Relaxed surfaces of CuBSe2 (I-42d)

Miller indices refer to the conventional cell with roughly a = 5.3 Å, c = 9.6 Å. A slab's termination, or an adsorbate's site, needn't be the most stable one. Unless it was free, the lattice is the bulk crystal's, which may come from another functional.

A (110) slab (6 B, 6 Cu and 12 Se atoms), relaxed in r2SCAN+rVV10:
24
Lattice="6.0903 0 0 -1.5341 5.8939 0 0 0 23.7926" pbc="T T F"
Se -0.556 4.913 6.67
Se 3.302 2.508 7.394
Cu 2.759 0.167 7.647
B 5.15 3.371 7.778
Cu -1.348 5.569 8.8
Se 0.287 2.227 8.903
B 2.249 2.909 9.119
Se 2.425 4.985 9.34
Se 3.149 2.05 10.817
Cu -0.742 2.911 10.945
B 1.565 5.871 11.016
Se -0.433 5.271 11.069
Se 2.612 5.271 12.723
Cu 2.303 2.911 12.847
B -1.48 5.871 12.777
Se 0.104 2.05 12.976
Se -0.621 4.985 14.453
B 5.294 2.909 14.674
Se 3.332 2.227 14.889
Cu 1.697 5.569 14.992
B 2.104 3.371 16.015
Cu 5.804 0.167 16.146
Se 0.257 2.508 16.398
Se 2.489 4.913 17.123

A (102) slab (12 B, 12 Cu and 24 Se atoms), relaxed in r2SCAN+rVV10 with the first 16 atoms held:
48
Lattice="5.2677 0 0 0 14.2781 0 0 0 23.3535" pbc="T T F"
Se 3.951 12.354 10.625
Se 4.192 1.467 10.788
B 0 3.252 10.788
Cu 0 6.822 10.788
Se 3.71 8.606 10.788
Cu 0 10.391 10.788
B 0 13.961 10.788
Se 3.951 4.859 10.95
Se 1.317 3.271 12.403
Cu 2.634 1.309 12.566
B 2.634 4.878 12.566
Se 1.558 6.663 12.566
B 2.634 8.448 12.566
Cu 2.634 12.017 12.566
Se 1.076 13.802 12.566
Se 1.317 10.055 12.728
Se 3.966 2.124 6.782
Se 4.219 5.371 7.056
Se 3.51 12.448 7.113
Se 3.876 8.595 7.41
Cu 4.751 0.09 7.627
B 4.835 3.579 7.686
Cu 4.923 10.691 7.676
B 4.974 7.013 7.919
Cu 2.81 1.527 8.821
Cu 2.716 5.075 8.922
Se 1.389 7.059 8.894
B 2.685 12.325 8.934
Se 1.056 3.361 9.017
B 2.602 8.804 9.046
Se 1.542 10.538 8.996
Se 1.305 13.944 9.133
Se 3.939 8.465 14.221
Se 3.69 4.769 14.337
B 5.236 13.604 14.307
Cu 0.082 3.055 14.431
B 0.051 10.083 14.419
Se 4.175 11.871 14.358
Se 4.023 1.071 14.46
Cu 0.177 6.604 14.532
B 2.34 1.117 15.435
B 2.201 4.551 15.668
Cu 2.117 8.041 15.727
Cu 2.289 11.718 15.678
Se 1.242 13.813 15.943
Se 0.877 9.96 16.241
Se 1.585 2.76 16.298
Se 1.332 6.006 16.572
